Relaxed structures from a DFT study of a Si dangling bond (backed by two Si and one O) near the interface of SiO2 on Si(001) (model 3)

They can include metastable forms and reference structures, such as a clean host or a free molecule. Learned potentials proposed many of the starting structures, and made any amorphous part.

A reaction's end (H7O69Si133, charge +1), relaxed in r2SCAN:
209
Lattice="10.8886 0 0 0 10.8886 0 0.5359 0.1607 30.0152" pbc="T T T"
O 2.821 8.197 0.144
O 8.32 2.71 0.229
Si 1.66 7.113 0.597
Si 3.943 9.311 0.624
Si 4.435 4.187 0.704
Si 1.243 1.242 0.834
Si 7.268 1.556 0.762
Si 9.425 3.786 0.825
Si 7.463 7.396 0.764
Si 9.158 9.116 0.755
Si 2.803 5.435 1.873
Si 5.584 8.215 1.946
Si 2.853 0.014 2.003
Si 5.682 2.752 2.047
Si 8.323 5.529 1.963
Si 0.098 8.205 1.975
Si 8.3 10.85 2.11
Si 10.883 2.628 2.215
Si 1.488 4.077 3.337
Si 4.232 6.775 3.279
Si 4.228 1.392 3.35
Si 6.98 4.172 3.394
Si 9.715 6.791 3.382
Si 1.45 9.559 3.368
Si 6.841 9.568 3.42
Si 9.607 1.261 3.557
Si 2.856 2.74 4.713
Si 0.159 5.434 4.746
Si 5.558 5.468 4.732
Si 2.852 8.153 4.655
Si 8.281 8.168 4.699
Si 5.537 0.042 4.78
Si 8.274 2.744 4.777
Si 0.142 10.846 4.835
Si 1.501 1.375 6.108
Si 6.908 1.396 6.133
Si 4.209 4.098 6.092
Si 9.676 4.078 6.109
Si 1.518 6.812 6.08
Si 6.931 6.824 6.091
Si 4.174 9.521 6.077
Si 9.628 9.493 6.126
Si 8.296 5.445 7.441
Si 5.559 8.185 7.447
Si 0.135 2.717 7.476
Si 5.556 2.75 7.475
Si 2.86 5.458 7.462
Si 11.017 8.143 7.451
Si 2.836 10.885 7.456
Si 8.284 10.899 7.466
Si 4.194 1.373 8.801
Si 9.649 1.361 8.842
Si 1.502 4.081 8.818
Si 6.942 4.097 8.825
Si 4.219 6.822 8.834
Si 9.665 6.784 8.808
Si 1.469 9.523 8.813
Si 6.907 9.55 8.82
Si 8.283 8.153 10.131
Si 2.865 2.727 10.183
Si 8.286 2.732 10.203
Si 11.022 5.423 10.169
Si 5.592 5.457 10.187
Si 2.838 8.185 10.186
Si 5.542 10.93 10.167
Si 11.013 10.876 10.19
Si 1.51 1.354 11.532
Si 4.241 4.088 11.548
Si 1.497 6.771 11.526
Si 6.958 6.815 11.545
Si 9.618 9.495 11.504
Si 4.186 9.587 11.535
Si 6.872 1.398 11.555
Si 9.673 4.087 11.559
Si 10.955 8.085 12.837
Si 5.575 8.222 12.827
Si 8.207 10.843 12.818
Si 11.053 2.707 12.877
Si 2.902 5.451 12.901
Si 8.318 5.453 12.932
Si 5.56 2.773 12.996
Si 2.846 10.924 12.96
Si 9.588 1.311 14.08
Si 1.425 9.431 14.135
Si 1.56 4.055 14.24
Si 4.276 6.89 14.214
Si 9.662 6.791 14.341
Si 6.883 9.525 14.266
Si 4.2 1.41 14.391
Si 6.965 4.158 14.355
Si 10.881 10.75 15.392
Si 8.373 2.675 15.547
Si 2.81 8.174 15.529
Si 11.099 5.39 15.603
Si 8.266 8.198 15.648
Si 5.761 5.758 15.659
Si 5.577 10.902 15.687
Si 3.047 2.974 15.769
O 1.07 0.892 16.078
Si 10.109 3.644 16.795
Si 7.261 1.148 16.941
Si 4.215 4.63 16.879
Si 1.788 6.563 16.902
Si 3.996 9.631 16.898
Si 9.405 9.761 16.921
Si 0.822 2.002 17.234
O 2.337 2.601 17.259
Si 6.914 7.131 17.253
O 3.011 5.61 17.439
O 8.344 10.907 17.449
H 3.088 10.562 17.625
O 6.74 1.987 18.242
O 5.008 4.005 18.156
H 9.716 4.017 18.166
O 1.073 7.212 18.213
O 9.987 8.996 18.253
Si 5.381 8.534 18.381
O 11.188 1.185 18.532
Si 6.307 3.403 18.893
O 7.554 4.449 18.901
O 9.556 6.431 18.952
Si 10.612 7.672 18.962
Si 7.979 6.016 19.122
O 5.995 9.815 19.236
O 4.784 7.506 19.528
Si 10.912 1.213 20.119
O 5.846 3.131 20.404
O 9.323 1.153 20.487
O 11.033 8.104 20.464
O 4.671 0.786 20.75
O 0.66 2.585 20.655
O 7.704 6.311 20.713
Si 5.652 10.395 20.716
O 0.699 10.757 20.74
O 3.252 2.946 21.016
Si 4.564 7.663 21.13
Si 4.717 2.332 21.231
O 1.587 4.951 21.376
Si 10.937 9.423 21.395
O 7.036 10.873 21.378
Si 1.771 3.331 21.546
O 3.035 7.256 21.467
O 4.913 9.198 21.534
Si 8.595 0.238 21.619
O 9.359 9.701 21.668
O 5.513 6.684 21.993
Si 7.006 6.103 22.163
Si 2.327 6.06 22.288
O 6.975 4.548 22.646
O 5.206 2.502 22.773
O 0.804 9.158 22.792
O 8.743 0.972 23.047
O 1.498 2.826 23.058
O 3.476 5.235 23.088
O 7.73 6.95 23.346
O 1.347 6.669 23.415
Si 6.198 3.484 23.597
H 1.969 3.241 23.786
Si 0.683 8.04 23.944
O 10.039 7.731 24.267
Si 8.091 1.204 24.492
O 7.2 2.556 24.465
Si 3.921 5.124 24.62
O 5.323 4.336 24.672
Si 8.597 7.201 24.682
O 7.194 10.794 24.924
O 2.739 4.234 25.306
O 4.059 6.571 25.313
O 1.388 8.572 25.283
O 9.32 1.425 25.525
O 8.731 5.797 25.505
O 7.962 8.34 25.66
O 5.448 8.822 25.723
H 2.845 10.574 25.841
Si 6.901 9.536 25.906
O 0.763 2.687 26.15
Si 4.551 7.652 26.41
Si 2.16 9.413 26.419
Si 10.158 2.228 26.631
Si 2.036 3.568 26.586
O 9.364 3.601 26.988
Si 9.001 5.184 26.973
O 3.264 8.387 27.066
O 3.151 2.598 27.281
O 5.376 4.125 27.419
O 6.954 10.145 27.422
O 5.407 6.812 27.524
O 1.103 9.948 27.531
O 1.677 4.735 27.635
O 5.415 1.423 27.74
O 10.23 6.011 27.664
O 7.649 5.38 27.843
O 10.368 1.194 27.871
Si 4.62 2.795 27.88
Si 6.07 5.453 28.085
Si 6.191 0.188 28.489
Si 11.056 10.776 28.549
Si 0.602 5.514 28.557
O 9.96 9.777 29.207
O 1.393 6.721 29.283
H 7.703 7.326 29.346
O 5.103 10.194 29.3
O 7.239 0.906 29.476
O 4.324 3.146 29.539
O 10.925 4.445 29.623
O 5.781 5.318 29.685
O 1.062 0.386 29.806
H 3.417 2.742 29.824
H 2.262 2.494 29.916

A reaction's end (H7O69Si133, charge +1), relaxed in r2SCAN:
209
Lattice="10.8886 0 0 0 10.8886 0 0.5359 0.1607 30.0152" pbc="T T T"
O 2.805 8.202 0.128
O 8.325 2.719 0.205
Si 1.646 7.12 0.599
Si 3.931 9.313 0.612
Si 7.24 1.59 0.743
Si 4.411 4.138 0.696
Si 7.448 7.379 0.749
Si 9.128 9.104 0.733
Si 1.251 1.244 0.768
Si 9.442 3.785 0.795
Si 2.803 5.434 1.856
Si 8.339 5.529 1.946
Si 5.577 8.214 1.928
Si 2.856 0.035 1.972
Si 0.086 8.226 1.962
Si 5.7 2.788 2.077
Si 8.28 10.857 2.065
Si 10.92 2.644 2.172
Si 4.236 1.404 3.334
Si 1.489 4.097 3.327
Si 4.222 6.779 3.262
Si 1.453 9.58 3.344
Si 7.009 4.185 3.403
Si 9.717 6.802 3.369
Si 6.836 9.576 3.396
Si 9.617 1.27 3.501
Si 2.854 8.168 4.636
Si 2.858 2.749 4.696
Si 0.16 5.445 4.737
Si 5.565 5.484 4.718
Si 8.278 8.179 4.681
Si 5.535 0.048 4.764
Si 8.302 2.749 4.761
Si 0.14 10.862 4.807
Si 1.501 1.386 6.09
Si 6.919 1.402 6.109
Si 4.216 4.107 6.074
Si 9.686 4.085 6.104
Si 1.522 6.825 6.064
Si 6.932 6.838 6.081
Si 4.176 9.529 6.065
Si 9.631 9.504 6.104
Si 2.867 5.468 7.446
Si 8.298 5.452 7.427
Si 5.56 8.196 7.438
Si 11.019 8.154 7.433
Si 2.837 10.894 7.44
Si 0.143 2.726 7.47
Si 5.565 2.757 7.454
Si 8.289 10.907 7.45
Si 4.201 1.381 8.783
Si 9.654 1.368 8.83
Si 1.511 4.091 8.808
Si 6.945 4.103 8.812
Si 4.222 6.828 8.824
Si 9.669 6.793 8.793
Si 1.472 9.532 8.8
Si 6.912 9.559 8.809
Si 8.288 8.159 10.119
Si 2.874 2.735 10.17
Si 8.29 2.739 10.192
Si 11.027 5.431 10.156
Si 5.596 5.462 10.176
Si 2.84 8.192 10.175
Si 5.546 10.938 10.155
Si 11.016 10.882 10.179
Si 1.518 1.36 11.518
Si 6.877 1.404 11.547
Si 4.246 4.093 11.54
Si 9.678 4.093 11.547
Si 1.499 6.779 11.519
Si 6.964 6.82 11.533
Si 9.623 9.5 11.494
Si 4.19 9.593 11.524
Si 10.957 8.091 12.833
Si 5.581 8.226 12.816
Si 8.213 10.848 12.81
Si 11.06 2.712 12.864
Si 2.906 5.456 12.893
Si 8.323 5.458 12.922
Si 5.563 2.778 12.99
Si 2.85 10.93 12.95
Si 9.599 1.314 14.07
Si 1.431 9.438 14.13
Si 1.565 4.058 14.232
Si 4.282 6.894 14.206
Si 6.971 4.162 14.347
Si 9.662 6.795 14.336
Si 6.887 9.529 14.259
Si 4.203 1.412 14.386
Si 10.884 10.752 15.391
Si 8.38 2.677 15.533
Si 2.817 8.179 15.521
Si 11.101 5.391 15.595
Si 8.26 8.199 15.648
Si 5.764 5.759 15.655
Si 5.581 10.903 15.683
Si 3.051 2.977 15.764
O 1.067 0.886 16.1
Si 10.11 3.647 16.789
Si 7.268 1.153 16.928
Si 4.22 4.631 16.877
Si 1.794 6.564 16.887
Si 3.998 9.635 16.899
Si 9.404 9.76 16.915
Si 0.824 2.01 17.241
O 2.339 2.609 17.255
Si 6.901 7.138 17.257
O 3.016 5.613 17.431
O 8.348 10.911 17.447
H 3.086 10.569 17.618
O 6.75 1.999 18.226
O 5.009 4.015 18.164
H 9.705 4.02 18.158
O 1.078 7.216 18.197
O 9.991 9 18.25
Si 5.359 8.53 18.401
O 11.206 1.215 18.559
Si 6.308 3.404 18.892
O 7.549 4.459 18.929
O 9.56 6.43 18.931
Si 10.618 7.669 18.945
Si 7.981 6.028 19.113
O 5.974 9.798 19.276
O 4.737 7.503 19.541
Si 10.91 1.199 20.14
O 5.849 3.096 20.398
O 9.318 1.119 20.491
O 11.046 8.085 20.452
O 0.638 2.559 20.734
O 7.718 6.362 20.702
O 0.701 10.736 20.744
O 4.676 0.757 20.832
Si 5.65 10.359 20.766
O 3.257 2.925 21.02
Si 4.547 7.624 21.149
Si 4.727 2.321 21.25
Si 10.945 9.396 21.389
O 7.041 10.833 21.42
O 1.579 4.906 21.455
O 3.031 7.204 21.53
Si 8.604 0.2 21.629
Si 1.785 3.286 21.588
O 4.917 9.15 21.577
O 9.367 9.663 21.667
O 5.5 6.613 21.976
Si 7.022 6.105 22.143
Si 2.317 6.019 22.362
O 7.053 4.538 22.593
O 5.209 2.554 22.79
O 0.813 9.124 22.786
O 8.786 0.933 23.057
O 1.578 2.751 23.106
O 3.444 5.182 23.183
O 7.694 6.964 23.348
O 1.332 6.645 23.477
Si 6.262 3.512 23.57
H 2.246 2.983 23.754
Si 0.659 8.032 23.957
O 10.008 7.738 24.256
O 7.247 2.561 24.428
Si 8.104 1.191 24.483
O 5.453 4.422 24.652
Si 3.998 5.095 24.678
Si 8.564 7.219 24.683
O 7.173 10.802 24.898
O 1.338 8.586 25.302
O 2.966 4.048 25.426
O 4.023 6.542 25.377
O 9.313 1.41 25.545
O 8.7 5.817 25.51
O 7.936 8.363 25.66
O 5.419 8.824 25.71
H 2.806 10.589 25.823
Si 6.867 9.556 25.894
O 0.76 2.684 26.16
Si 4.525 7.67 26.43
Si 2.126 9.433 26.42
Si 10.135 2.233 26.646
Si 1.961 3.644 26.584
O 9.37 3.626 26.971
Si 8.932 5.195 26.98
O 3.236 8.416 27.063
O 5.199 4.18 27.426
O 6.901 10.205 27.393
O 1.556 4.891 27.482
O 1.09 9.986 27.539
O 2.966 2.672 27.613
O 5.385 6.859 27.555
O 5.289 1.444 27.703
O 10.101 6.062 27.729
O 7.55 5.307 27.803
O 10.374 1.221 27.894
Si 4.627 2.843 28.097
Si 5.988 5.469 28.112
Si 6.126 0.235 28.468
H 2.49 2.414 28.493
Si 0.525 5.577 28.547
Si 11.009 10.765 28.568
O 9.898 9.75 29.164
O 1.351 6.747 29.281
H 7.696 7.299 29.33
O 5.076 10.204 29.28
O 7.162 1.003 29.429
O 10.943 4.419 29.564
H 2.257 2.387 29.741
O 4.441 3.086 29.666
O 5.743 5.35 29.709
O 0.966 0.326 29.872

A reaction's end (H7O69Si133, charge +1), relaxed in r2SCAN:
209
Lattice="10.8886 0 0 0 10.8886 0 0.5359 0.1607 30.0152" pbc="T T T"
O 2.801 8.187 0.138
O 8.317 2.696 0.222
Si 4.377 4.087 0.626
Si 1.651 7.09 0.596
Si 3.947 9.283 0.592
Si 7.466 7.394 0.737
Si 7.242 1.555 0.753
Si 9.411 3.78 0.805
Si 9.165 9.118 0.752
Si 1.177 1.154 0.98
Si 2.812 5.405 1.843
Si 8.324 5.533 1.945
Si 5.585 8.199 1.929
Si 5.677 2.769 2.039
Si 0.099 8.201 1.971
Si 2.911 10.892 2.004
Si 8.284 10.846 2.096
Si 10.854 2.658 2.252
Si 1.499 4.093 3.341
Si 4.222 6.759 3.255
Si 4.251 1.409 3.359
Si 6.981 4.173 3.381
Si 9.712 6.789 3.377
Si 1.443 9.567 3.359
Si 6.833 9.559 3.409
Si 9.584 1.246 3.562
Si 2.863 8.155 4.639
Si 2.854 2.739 4.714
Si 0.155 5.436 4.746
Si 5.558 5.471 4.719
Si 8.275 8.165 4.692
Si 5.539 0.036 4.78
Si 8.269 2.753 4.776
Si 0.14 10.849 4.835
Si 1.5 1.377 6.108
Si 6.909 1.396 6.129
Si 4.213 4.102 6.084
Si 9.675 4.078 6.11
Si 1.518 6.821 6.069
Si 6.926 6.823 6.086
Si 4.173 9.519 6.074
Si 9.624 9.489 6.12
Si 8.292 5.445 7.438
Si 11.016 8.144 7.446
Si 5.558 8.185 7.444
Si 0.134 2.719 7.477
Si 5.555 2.751 7.47
Si 2.862 5.464 7.453
Si 2.835 10.883 7.453
Si 8.286 10.9 7.462
Si 4.193 1.374 8.796
Si 9.649 1.361 8.841
Si 1.503 4.087 8.813
Si 6.941 4.097 8.822
Si 4.218 6.823 8.832
Si 9.664 6.785 8.804
Si 1.468 9.524 8.811
Si 6.907 9.551 8.816
Si 8.283 8.155 10.126
Si 2.866 2.731 10.178
Si 8.286 2.734 10.201
Si 11.022 5.425 10.165
Si 5.592 5.457 10.184
Si 2.837 8.186 10.183
Si 5.542 10.932 10.163
Si 11.013 10.877 10.188
Si 1.511 1.357 11.527
Si 4.241 4.09 11.546
Si 1.496 6.773 11.524
Si 6.959 6.817 11.541
Si 9.618 9.496 11.501
Si 4.186 9.589 11.532
Si 6.872 1.4 11.553
Si 9.673 4.089 11.556
Si 10.954 8.087 12.836
Si 5.576 8.224 12.824
Si 8.207 10.844 12.815
Si 11.054 2.709 12.873
Si 2.903 5.453 12.899
Si 8.319 5.455 12.929
Si 5.56 2.776 12.994
Si 2.847 10.928 12.957
Si 9.59 1.312 14.076
Si 1.426 9.434 14.132
Si 1.56 4.057 14.238
Si 4.277 6.892 14.212
Si 9.661 6.793 14.34
Si 6.884 9.527 14.265
Si 4.2 1.413 14.389
Si 6.966 4.161 14.353
Si 10.882 10.753 15.391
Si 8.375 2.677 15.543
Si 2.811 8.177 15.525
Si 11.098 5.392 15.602
Si 8.265 8.201 15.649
Si 5.763 5.762 15.659
Si 5.578 10.905 15.686
Si 3.048 2.977 15.767
O 1.069 0.897 16.078
Si 10.109 3.646 16.794
Si 7.263 1.153 16.937
Si 4.217 4.633 16.878
Si 1.789 6.566 16.899
Si 3.995 9.634 16.895
Si 9.406 9.764 16.92
Si 0.823 2.005 17.237
O 2.338 2.605 17.257
Si 6.912 7.137 17.256
O 3.012 5.613 17.434
O 8.345 10.911 17.446
H 3.083 10.567 17.616
O 6.745 1.997 18.235
O 5.01 4.011 18.156
H 9.709 4.019 18.163
O 1.075 7.218 18.207
O 9.989 9 18.25
Si 5.374 8.539 18.385
O 11.194 1.189 18.535
Si 6.308 3.408 18.894
O 7.553 4.458 18.909
O 9.559 6.435 18.945
Si 10.615 7.675 18.959
Si 7.982 6.024 19.125
O 5.984 9.82 19.24
O 4.771 7.511 19.527
Si 10.915 1.214 20.124
O 5.846 3.125 20.401
O 9.324 1.151 20.485
O 11.039 8.106 20.46
O 0.66 2.587 20.662
O 7.713 6.331 20.714
Si 5.649 10.394 20.725
O 0.701 10.757 20.743
O 4.668 0.786 20.768
O 3.253 2.951 21.011
Si 4.559 7.659 21.132
Si 4.716 2.336 21.237
O 1.583 4.95 21.392
Si 10.938 9.422 21.395
O 7.037 10.871 21.377
O 3.034 7.251 21.477
O 4.915 9.192 21.54
Si 8.596 0.234 21.617
Si 1.774 3.33 21.553
O 9.359 9.696 21.66
O 5.511 6.671 21.981
Si 7.01 6.106 22.161
Si 2.328 6.056 22.305
O 6.995 4.547 22.625
O 5.205 2.52 22.776
O 0.801 9.155 22.794
O 8.751 0.964 23.046
O 1.51 2.812 23.061
O 3.473 5.226 23.101
O 1.353 6.673 23.433
O 7.712 6.955 23.354
Si 6.212 3.498 23.589
H 2.001 3.206 23.789
Si 0.673 8.04 23.949
O 10.028 7.721 24.255
O 7.213 2.562 24.449
Si 8.085 1.2 24.485
Si 3.933 5.113 24.631
O 5.36 4.372 24.661
Si 8.584 7.209 24.688
O 7.174 10.797 24.903
O 2.78 4.185 25.313
O 4.034 6.567 25.32
O 1.355 8.585 25.297
O 9.306 1.411 25.53
O 8.717 5.812 25.521
O 7.963 8.36 25.658
O 5.442 8.812 25.715
H 2.849 10.576 25.8
Si 6.886 9.545 25.897
O 0.746 2.696 26.118
Si 4.541 7.649 26.41
Si 2.164 9.429 26.403
Si 10.149 2.24 26.613
Si 2.025 3.56 26.585
O 9.35 3.605 26.979
Si 8.948 5.179 26.986
O 3.258 8.401 27.058
O 3.07 2.59 27.361
O 5.258 4.124 27.421
O 6.935 10.17 27.406
O 5.383 6.812 27.53
O 1.134 9.99 27.533
O 1.616 4.774 27.568
O 5.356 1.426 27.735
O 10.148 6.008 27.733
O 7.579 5.331 27.828
O 10.375 1.223 27.869
Si 4.541 2.79 27.997
Si 5.997 5.421 28.086
Si 6.153 0.21 28.467
Si 0.568 5.51 28.547
Si 11.076 10.814 28.534
O 10.009 9.814 29.225
O 1.359 6.707 29.293
H 7.71 7.315 29.319
O 5.093 10.171 29.277
O 7.204 0.908 29.472
O 4.338 3.071 29.601
O 10.957 4.392 29.614
O 5.735 5.316 29.693
O 1.109 0.476 29.774
H 2.537 2.697 29.781
H 1.782 2.859 29.845

A reaction's end (H7O69Si133, charge +1), relaxed in r2SCAN:
209
Lattice="10.8886 0 0 0 10.8886 0 0.5359 0.1607 30.0152" pbc="T T T"
O 2.81 8.191 0.146
O 8.336 2.699 0.239
Si 4.367 4.095 0.635
Si 1.669 7.106 0.638
Si 3.934 9.316 0.612
Si 7.439 7.398 0.726
Si 9.141 9.107 0.726
Si 1.252 1.296 0.75
Si 7.232 1.552 0.751
Si 9.394 3.73 0.946
Si 2.815 5.407 1.87
Si 8.332 5.565 1.943
Si 5.57 8.207 1.938
Si 2.85 0.057 1.956
Si 5.674 2.773 2.039
Si 0.089 8.224 1.965
Si 8.282 10.838 2.083
Si 10.916 2.588 2.266
Si 4.238 1.395 3.334
Si 4.226 6.763 3.269
Si 1.461 9.586 3.336
Si 1.49 4.092 3.352
Si 6.999 4.16 3.373
Si 9.728 6.803 3.38
Si 6.835 9.559 3.408
Si 9.587 1.23 3.558
Si 2.856 8.163 4.632
Si 2.864 2.736 4.707
Si 5.575 5.468 4.715
Si 8.278 8.168 4.693
Si 5.533 0.039 4.768
Si 8.281 2.741 4.774
Si 0.158 5.438 4.753
Si 0.148 10.838 4.83
Si 1.503 1.376 6.101
Si 6.906 1.393 6.123
Si 4.222 4.097 6.078
Si 9.677 4.076 6.11
Si 1.523 6.825 6.069
Si 6.934 6.822 6.087
Si 4.174 9.52 6.069
Si 9.632 9.488 6.121
Si 8.297 5.443 7.439
Si 2.87 5.463 7.446
Si 0.133 8.143 7.449
Si 5.56 8.186 7.44
Si 2.838 10.884 7.45
Si 0.141 2.718 7.473
Si 5.56 2.749 7.47
Si 8.288 10.9 7.457
Si 4.197 1.373 8.795
Si 9.654 1.361 8.837
Si 1.512 4.085 8.809
Si 6.944 4.095 8.823
Si 4.223 6.822 8.829
Si 9.669 6.782 8.805
Si 1.473 9.525 8.811
Si 6.912 9.55 8.813
Si 8.288 8.153 10.125
Si 2.871 2.73 10.178
Si 8.291 2.732 10.2
Si 11.03 5.423 10.164
Si 5.596 5.457 10.184
Si 2.843 8.185 10.182
Si 5.547 10.931 10.162
Si 11.017 10.878 10.187
Si 1.516 1.356 11.527
Si 4.245 4.089 11.546
Si 1.503 6.772 11.524
Si 6.964 6.816 11.541
Si 9.623 9.495 11.5
Si 4.192 9.588 11.532
Si 6.877 1.398 11.552
Si 9.68 4.087 11.555
Si 10.96 8.087 12.836
Si 5.582 8.223 12.825
Si 8.212 10.842 12.816
Si 11.06 2.709 12.874
Si 2.909 5.452 12.901
Si 8.325 5.455 12.928
Si 5.565 2.774 12.995
Si 2.852 10.927 12.957
Si 9.595 1.311 14.075
Si 1.433 9.433 14.133
Si 1.567 4.056 14.24
Si 4.284 6.891 14.215
Si 9.667 6.793 14.34
Si 6.889 9.526 14.268
Si 4.206 1.411 14.392
Si 6.972 4.16 14.353
Si 10.887 10.752 15.39
Si 8.381 2.676 15.541
Si 2.818 8.176 15.528
Si 11.105 5.392 15.602
Si 5.77 5.761 15.662
Si 8.271 8.199 15.652
Si 5.584 10.904 15.69
Si 3.054 2.976 15.771
O 1.073 0.898 16.076
Si 10.113 3.647 16.793
Si 7.27 1.153 16.938
Si 4.224 4.633 16.881
Si 1.795 6.565 16.902
Si 4.003 9.631 16.902
Si 9.412 9.763 16.921
Si 0.826 2.005 17.235
O 2.341 2.604 17.259
Si 6.921 7.134 17.264
O 3.019 5.613 17.438
O 8.352 10.911 17.448
H 3.093 10.564 17.624
O 6.756 2 18.238
O 5.019 4.014 18.16
H 9.711 4.021 18.161
O 1.08 7.215 18.212
O 9.996 9 18.253
Si 5.385 8.536 18.392
O 11.193 1.186 18.531
Si 6.315 3.408 18.899
O 7.559 4.459 18.929
O 9.566 6.438 18.962
Si 10.623 7.678 18.964
Si 7.989 6.026 19.142
O 5.993 9.819 19.246
O 4.791 7.507 19.541
Si 10.915 1.222 20.118
O 5.849 3.118 20.404
O 9.326 1.161 20.486
O 11.051 8.115 20.463
O 0.657 2.6 20.646
O 7.726 6.33 20.736
Si 5.655 10.396 20.729
O 0.703 10.771 20.747
O 4.665 0.781 20.768
O 3.252 2.952 21.001
Si 4.576 7.66 21.144
Si 4.713 2.332 21.233
O 1.589 4.96 21.38
Si 10.943 9.433 21.395
O 7.04 10.885 21.382
Si 1.774 3.338 21.538
O 3.046 7.259 21.486
Si 8.6 0.242 21.617
O 4.931 9.193 21.551
O 9.362 9.703 21.656
O 5.524 6.675 22.003
Si 7.018 6.094 22.178
Si 2.33 6.063 22.3
O 6.995 4.529 22.622
O 5.191 2.516 22.777
O 0.802 9.167 22.797
O 8.759 0.968 23.05
O 1.506 2.822 23.046
O 3.471 5.229 23.099
O 1.346 6.678 23.423
O 7.719 6.91 23.398
Si 6.205 3.487 23.587
H 2.014 3.206 23.766
Si 0.673 8.047 23.946
O 10.026 7.738 24.258
Si 8.077 1.189 24.483
O 7.201 2.549 24.451
Si 3.933 5.11 24.627
O 5.361 4.373 24.658
Si 8.598 7.205 24.718
O 7.173 10.776 24.883
O 2.779 4.167 25.294
O 4.017 6.557 25.328
O 1.355 8.578 25.3
O 9.284 1.397 25.547
O 8.792 5.829 25.584
O 7.957 8.351 25.68
O 5.435 8.805 25.704
H 2.825 10.583 25.817
Si 6.876 9.541 25.895
O 0.729 2.684 26.102
Si 4.532 7.649 26.407
Si 2.15 9.428 26.415
Si 10.144 2.211 26.624
Si 2.017 3.537 26.553
O 9.362 3.584 27.015
Si 8.924 5.144 27.033
O 3.251 8.4 27.059
O 3.035 2.593 27.374
O 5.193 4.138 27.422
O 6.913 10.19 27.391
O 1.585 4.782 27.515
O 5.378 6.82 27.527
O 1.114 9.961 27.547
O 5.321 1.435 27.744
O 7.534 5.285 27.819
O 10.39 1.208 27.882
O 10.081 5.945 27.906
Si 4.502 2.796 28.027
Si 5.955 5.418 28.091
Si 6.138 0.226 28.466
Si 0.61 5.542 28.521
Si 11.045 10.769 28.561
O 9.933 9.754 29.17
O 1.38 6.681 29.322
H 7.683 7.297 29.313
O 5.107 10.173 29.289
O 7.209 0.939 29.443
O 4.34 3.09 29.617
O 11.113 4.267 29.632
H 0.951 3.589 29.675
O 5.712 5.336 29.698
H 2.165 2.512 29.768
O 0.985 0.35 29.872
